Relaxed surfaces of SnPFO4 (C2/c)

Miller indices refer to the conventional cell with roughly a = 6.8 Å, b = 8.0 Å, c = 7.5 Å, beta = 117.0°. A slab's termination, or an adsorbate's site, needn't be the most stable one. Unless it was free, the lattice is the bulk crystal's, which may come from another functional.

A (11-2) slab (6 F, 24 O, 6 P and 6 Sn atoms), relaxed in r2SCAN with the first 16 atoms held:
42
Lattice="5.2763 0 0 -1.5417 10.1991 0 0 0 25.1156" pbc="T T F"
O -0.643 8.017 10.553
F 4.184 3.283 11.193
O 1.513 4.442 11.15
O -0.79 5.94 11.964
P -0.607 7.458 11.987
O 1.967 0.404 12.34
O 4.749 0.716 12.446
Sn 0.105 4.245 12.558
Sn 1.972 9.345 12.558
O 0.736 7.774 12.67
O 3.519 8.086 12.776
P 0.817 1.032 13.128
O 0.999 2.55 13.151
F 1.302 5.208 13.923
O 3.972 4.048 13.966
O 0.852 0.473 14.563
F 1.178 7.923 7.371
O 0.456 1.97 7.749
O -0.175 9.953 8.664
P 1.369 1.297 8.815
O 2.882 1.671 8.795
O 0.343 4.567 8.932
O 2.9 4.412 9.059
Sn 4.413 2.951 9.161
Sn 0.761 8.243 9.181
P 1.626 4.963 9.704
O 1.691 6.518 9.71
O 0.633 1.766 10.097
F 2.006 9.209 10.462
F 1.939 9.482 14.655
O -0.428 6.723 15.018
O 3.79 1.97 15.404
P 3.857 3.526 15.411
Sn 4.726 0.25 15.935
Sn 1.069 5.538 15.955
O 2.583 4.077 16.056
O -0.136 3.921 16.183
O 2.599 6.818 16.321
P 4.112 7.192 16.3
O -1.163 8.735 16.452
O -0.252 6.519 17.366
F 4.343 0.589 17.749

A (11-2) slab (6 F, 24 O, 6 P and 6 Sn atoms), relaxed in r2SCAN with the first 14 atoms held:
42
Lattice="5.2763 0 0 -1.5417 10.1991 0 0 0 23.9212" pbc="T T F"
F 4.184 3.283 10.596
O 1.513 4.442 10.553
O -0.79 5.94 11.367
P -0.607 7.458 11.39
O 1.967 0.404 11.742
O 4.749 0.716 11.849
Sn 0.105 4.245 11.961
Sn 1.972 9.345 11.961
O 0.736 7.774 12.073
O 3.519 8.086 12.179
P 0.817 1.032 12.531
O 0.999 2.55 12.554
F 1.302 5.208 13.325
O 3.972 4.048 13.368
F 1.054 7.858 6.766
O 0.459 1.979 7.152
O -0.168 9.961 8.063
P 1.372 1.305 8.218
O 2.884 1.682 8.197
O 0.346 4.575 8.335
O 2.903 4.424 8.464
Sn 4.416 2.96 8.562
Sn 0.733 8.235 8.584
P 1.628 4.971 9.109
O 1.69 6.527 9.123
O 0.635 1.771 9.5
O -0.682 8.011 9.946
F 1.983 9.205 9.864
O 0.891 0.48 13.975
F 1.96 9.484 14.057
O -0.426 6.72 14.421
O 3.795 1.964 14.798
P 3.858 3.519 14.812
Sn 4.752 0.255 15.337
Sn 1.07 5.531 15.359
O 2.582 4.066 15.457
O -0.137 3.915 15.586
O 2.601 6.809 15.724
P 4.113 7.185 15.704
O -1.165 8.728 15.858
O -0.25 6.511 16.769
F 4.432 0.632 17.155

A (110) slab (6 F, 24 O, 6 P and 6 Sn atoms), relaxed in r2SCAN with the first 14 atoms held:
42
Lattice="5.2763 0 0 2.412 7.1902 0 0 0 27.5528" pbc="T T F"
O 5.367 4.949 11.981
P 2.358 2.519 12.165
O 1.014 1.772 12.25
O 3.508 1.573 12.513
O 2.394 3.705 13.147
F 7.458 6.578 13.292
Sn 5.055 1.385 13.776
Sn 6.261 4.98 13.776
F 5.064 3.381 14.261
O 4.852 6.254 14.406
O 1.326 1.196 15.04
O 3.82 0.997 15.303
P 2.476 0.25 15.388
O 1.879 5.01 15.572
O 2.271 1.952 7.193
O 4.127 0.029 7.391
O 4.119 6.683 7.499
P 2.762 0.592 7.807
F 2.422 4.472 8.189
Sn 2.611 6.458 8.782
Sn 1.682 2.734 9.051
O 2.758 0.986 9.302
F 5.494 1.276 9.315
O 5.391 3.887 9.606
O 6.505 6.08 10.135
O 3.95 5.826 10.18
P 5.303 5.187 10.469
O 2.548 3.146 10.785
O 4.698 6.813 16.768
P 1.943 4.773 17.083
O 6.017 3.879 17.418
O 3.296 4.133 17.373
O 7.131 6.073 17.946
F 4.616 1.493 18.238
O 2.076 1.783 18.251
Sn 3.152 0.035 18.502
Sn 4.635 3.502 18.771
F 4.824 5.487 19.364
P 2.072 2.177 19.746
O 3.127 3.276 20.054
O 5.983 2.74 20.161
O 2.564 0.818 20.36

A (11-1) slab (12 F, 48 O, 12 P and 12 Sn atoms), relaxed in r2SCAN:
84
Lattice="5.2763 0 0 0.8704 14.2067 0 0 0 28.9804" pbc="T T F"
Sn 3.101 13.23 7.077
F 1.371 8.042 7.454
F 3.244 0.841 7.76
O 1.656 13.857 8.419
O 4.253 12.354 8.546
O 0.705 5.233 8.552
O 4.632 5.825 8.558
O 2.82 10.354 8.612
O 4.811 2.974 8.716
O 2.066 3.217 8.752
O 5.325 10.103 8.761
P 0.732 3.758 9.226
Sn 1.585 8.858 9.157
P 4.135 10.953 9.161
Sn 3.361 1.813 9.521
O 3.262 7.681 9.488
P 4.404 6.787 9.873
P 1.603 14.07 9.933
O 5.705 7.51 10.182
O 4.683 0.541 10.32
O 1.886 0.792 10.386
O 0.751 3.892 10.745
O 4.096 11.064 10.7
O 1.685 12.73 10.666
O 3.974 5.859 11.006
F 1.66 9.817 11.052
F 3.478 2.963 11.244
Sn 2.573 11.444 11.929
Sn 4.68 4.364 12.148
F 3.686 13.006 12.734
F 0.706 5.796 12.835
O 3.45 10.212 13.264
O 1.146 11.866 13.282
O 0.348 3.156 13.427
O 3.256 4.805 13.454
O 4.38 7.927 13.633
O 1.889 8.292 13.614
O 4.053 1.266 13.709
O 1.26 0.879 13.807
P 3.251 8.893 14.003
P 0.13 1.837 14.178
Sn 0.649 6.972 14.49
Sn 3.723 14.075 14.49
P 1.169 12.108 14.803
P 3.324 5.051 14.978
O 5.315 13.065 15.174
O 2.195 6.017 15.347
O 2.522 12.678 15.271
O 4.686 5.652 15.366
O 3.318 9.139 15.526
O 0.951 10.788 15.554
O 0.153 2.078 15.699
O 3.125 3.732 15.717
F 0.592 8.148 16.145
F 2.889 0.938 16.246
Sn 1.895 9.58 16.832
Sn 4.002 2.501 17.052
F 3.097 10.981 17.736
F 4.915 4.127 17.929
O 2.6 8.085 17.974
O 5.824 10.052 18.235
O 4.889 1.214 18.315
O 2.479 2.88 18.28
O 4.689 13.152 18.594
O 1.892 13.403 18.66
O 0.87 6.434 18.798
P 5.842 14.081 19.047
P 2.171 7.157 19.107
O 3.313 6.263 19.492
Sn 3.214 12.131 19.46
P 2.44 2.992 19.82
Sn 4.99 5.086 19.824
P 5.843 10.187 19.754
O 1.25 3.841 20.22
O 4.509 10.727 20.229
O 1.763 10.97 20.264
O 2.322 1.59 20.434
O 3.755 3.59 20.369
O 1.943 8.119 20.423
O 0.593 8.711 20.429
O 4.919 0.087 20.562
F 3.331 13.103 21.22
F 5.204 5.902 21.527
Sn 3.474 0.714 21.903

A (011) slab (10 F, 40 O, 10 P and 10 Sn atoms), relaxed in r2SCAN:
70
Lattice="6.9786 0 0 -3.3312 10.3378 0 0 0 27.9913" pbc="T T F"
F 3.838 0.282 7.089
O 3.208 8.475 7.136
O 2.354 6.272 8.036
O 0.76 3.125 8.312
P 2.626 7.845 8.311
O 1.224 8.402 8.793
Sn 0.281 10.157 8.896
O 1.862 0.843 8.956
Sn 1.705 4.812 9.133
P 1.301 2.18 9.435
F 4.707 1.437 9.544
O 3.576 7.923 9.565
O -0.031 5.512 9.74
O 2.431 3.127 9.996
O 0.256 1.916 10.527
F 2.675 5.592 10.787
O 0 9.716 10.835
O 5.259 4.033 10.9
P -0.797 5.259 11.047
O -1.597 6.514 11.315
Sn 5.402 2.093 11.385
Sn 3.545 7.317 11.448
O 1.707 8.053 11.742
O 5.502 0.153 11.873
P 1.06 9.42 11.923
O 0.253 5.02 12.148
O 3.579 2.196 12.248
F -2.415 8.956 12.197
F -0.695 2.601 13.17
O 3.479 6.557 13.302
O 0.356 9.426 13.277
O 1.731 1.064 13.556
P 2.79 2.19 13.561
O 2.024 3.515 13.729
Sn 0.158 4.277 13.996
Sn -1.508 9.446 13.996
O 5.271 5.038 14.263
P 4.505 6.363 14.43
O -1.414 7.49 14.435
O 3.816 1.997 14.689
O 3.607 9.466 14.714
F 1.011 5.953 14.822
O 3.716 6.358 15.743
O 0.064 3.533 15.843
F -0.6 9.936 15.795
O 1.793 8.401 16.118
P 2.903 9.472 16.069
O 5.588 0.501 16.249
Sn 3.749 1.237 16.543
Sn 1.893 6.461 16.606
O 1.913 2.04 16.677
P 1.113 3.295 16.944
O 2.036 4.521 17.091
F 4.62 2.962 17.205
O 3.964 9.175 17.157
O 0.06 6.638 17.465
O 4.864 5.427 17.995
O 0.347 3.042 18.251
O 3.719 0.631 18.426
F 2.588 7.117 18.447
P -0.985 6.373 18.556
Sn 5.59 3.741 18.859
O -1.546 7.711 19.035
Sn 3.683 8.735 19.095
O 6.07 0.151 19.199
P 4.668 0.709 19.68
O -0.444 5.429 19.68
O 4.941 2.281 19.955
O 4.087 0.079 20.855
F 3.457 8.272 20.902
